Relaxed point defects in Ta2Mo2C3 (C2/m)

Each is one defect in a periodic cell, named by the atoms that it adds and removes. Nearby atoms may have rearranged, and its site needn't be the most stable one. Unless it was free, the lattice is the bulk crystal's, which may come from another functional.

V in place of one Ta atom (C27Mo18Ta17V), relaxed in r2SCAN:
63
Lattice="0 -9.2873 0 -6.2353 4.6436 5.2366 -9.1759 0 -5.26" pbc="T T T"
C -9.168 0.002 -5.253
Mo -8.157 -6.189 -3.325
Mo -8.157 -3.094 -3.325
Mo -8.124 0.002 -3.341
Mo -6.164 -7.722 -1.943
Mo -11.271 -6.189 -1.929
Mo -6.133 -4.641 -1.938
Mo -11.271 -3.095 -1.929
Mo -6.163 -1.56 -1.944
Mo -11.284 0.002 -1.94
C -2.285 -7.737 -1.28
C -7.43 -6.182 -1.287
C -12.566 -4.642 -1.31
C -2.282 -4.641 -1.28
C -7.43 -3.1 -1.287
C -12.556 -1.548 -1.291
C -2.285 -1.546 -1.28
C -7.433 0.002 -1.287
C -12.557 1.552 -1.291
Ta -3.735 -6.193 -0.682
Ta -8.895 -4.641 -0.674
Ta -13.997 -3.095 -0.682
Ta -3.735 -3.09 -0.683
Ta -8.876 -1.545 -0.691
Ta -14 0.002 -0.681
Ta -3.736 0.002 -0.677
Ta -8.876 1.549 -0.69
Ta -13.997 3.099 -0.682
C -5.136 -7.739 -0.01
C -10.302 -6.15 0.018
C -5.132 -4.641 -0.005
C -10.302 -3.133 0.018
C -15.402 -1.549 -0.022
C -5.136 -1.544 -0.011
C -10.275 0.002 -0.012
C -15.402 1.554 -0.022
V -11.714 -4.641 0.488
Ta -1.392 -7.738 0.676
Ta -6.537 -6.188 0.663
Ta -1.394 -4.642 0.681
Ta -6.537 -3.095 0.664
Ta -11.665 -1.569 0.672
Ta -1.392 -1.545 0.676
Ta -6.529 0.002 0.674
Ta -11.665 1.574 0.672
C -2.843 -6.188 1.283
C -7.989 -4.641 1.272
C -13.065 -3.137 1.254
C -2.843 -3.095 1.283
C -7.986 -1.545 1.266
C -13.11 0.002 1.267
C -2.842 0.002 1.28
C -7.986 1.55 1.266
C -13.065 3.142 1.254
Mo -4.127 -4.641 1.92
Mo -9.258 -3.078 1.911
Mo -4.124 -1.545 1.93
Mo -9.271 0.002 1.923
Mo -4.124 1.549 1.93
Mo -9.258 3.083 1.911
Mo -7.242 -4.642 3.31
Mo -7.238 -1.543 3.301
Mo -7.239 1.548 3.301
